Relaxed crystal structures

Cu14GaGe (Amm2), relaxed in r2SCAN:
{"group": "Amm2", "cell": {"a": 8.311, "b": 5.23, "c": 8.759}, "sites": [["Cu", "2a", 0, 0, 0], ["Cu", "2a", 0, 0, 0.4996], ["Cu", "4c", 0.2462, 0, 0.1712], ["Cu", "4c", 0.2455, 0, 0.6715], ["Cu", "4d", 0, 0.2499, 0.2496], ["Cu", "4e", 0.5, 0.2496, 0.5917], ["Cu", "8f", 0.2454, 0.2492, 0.9227], ["Ga", "2b", 0.5, 0, 0.8415], ["Ge", "2b", 0.5, 0, 0.3424]]}

Cu2GeSb (P-6m2), relaxed in r2SCAN:
{"group": "P-6m2", "cell": {"a": 4.007, "c": 4.994}, "sites": [["Cu", "2g", 0, 0, 0.2414], ["Ge", "1c", "1/3", "2/3", 0], ["Sb", "1f", "2/3", "1/3", 0.5]]}

Cu6GeSi (Fm-3m), relaxed in r2SCAN:
{"group": "Fm-3m", "cell": {"a": 7.271}, "sites": [["Cu", "24d", 0, 0.25, 0.25], ["Ge", "4a", 0, 0, 0], ["Si", "4b", 0.5, 0.5, 0.5]]}

Cu4Ga3Ge (R3), relaxed in r2SCAN:
{"group": "R3", "cell": {"a": 7.163, "c": 7.53}, "sites": [["Cu", "3a", 0, 0, 0.145], ["Cu", "9b", 0.3665, 0.3839, 0.288], ["Ge", "3a", 0, 0, 0.8078], ["Ga", "9b", 0.9806, 0.244, 0.4001]]}

CuGa (R3), relaxed in r2SCAN:
{"group": "R3", "cell": {"a": 6.997, "c": 7.722}, "sites": [["Cu", "3a", 0, 0, 0.145], ["Cu", "9b", 0.3587, 0.3815, 0.2792], ["Ga", "3a", 0, 0, 0.8102], ["Ga", "9b", 0.9822, 0.2565, 0.3947]]}

Mg2Cu3Ge (R-3m), relaxed in r2SCAN:
{"group": "R-3m", "cell": {"a": 5.013, "c": 12.019}, "sites": [["Mg", "6c", 0, 0, 0.376], ["Cu", "9d", 0.5, 0, 0.5], ["Ge", "3a", 0, 0, 0]]}

Cu3GeTe2 (P63/mmc), relaxed in r2SCAN:
{"group": "P6_3/mmc", "cell": {"a": 4.165, "c": 16.377}, "sites": [["Cu", "4e", 0, 0, 0.6656], ["Cu", "2c", "2/3", "1/3", 0.75], ["Ge", "2d", "1/3", "2/3", 0.75], ["Te", "4f", "2/3", "1/3", 0.5918]]}

Cu6GeAs (Fm-3m), relaxed in r2SCAN:
{"group": "Fm-3m", "cell": {"a": 7.388}, "sites": [["Cu", "24d", 0, 0.25, 0.25], ["Ge", "4a", 0, 0, 0], ["As", "4b", 0.5, 0.5, 0.5]]}

Cu6GeAs (Fm-3m), relaxed in LDA:
{"group": "Fm-3m", "cell": {"a": 7.267}, "sites": [["Cu", "24d", 0, 0.25, 0.25], ["Ge", "4a", 0, 0, 0], ["As", "4b", 0.5, 0.5, 0.5]]}

Cu4Pb3Ge (I4/mmm), relaxed in r2SCAN:
{"group": "I4/mmm", "cell": {"a": 3.625, "c": 47.567}, "sites": [["Cu", "4c", 0, 0.5, 0], ["Cu", "4e", 0, 0, 0.0384], ["Ge", "4e", 0, 0, 0.4607], ["Cu", "8g", 0, 0.5, 0.0774], ["Pb", "4e", 0, 0, 0.1238], ["Pb", "4e", 0, 0, 0.325], ["Pb", "4e", 0, 0, 0.2242]]}

Cu4Sn3Ge (P-6m2), relaxed in r2SCAN:
{"group": "P-6m2", "cell": {"a": 4.058, "c": 9.98}, "sites": [["Cu", "2g", 0, 0, 0.1191], ["Cu", "2g", 0, 0, 0.3728], ["Ge", "1c", "1/3", "2/3", 0], ["Sn", "2i", "2/3", "1/3", 0.2437], ["Sn", "1d", "1/3", "2/3", 0.5]]}
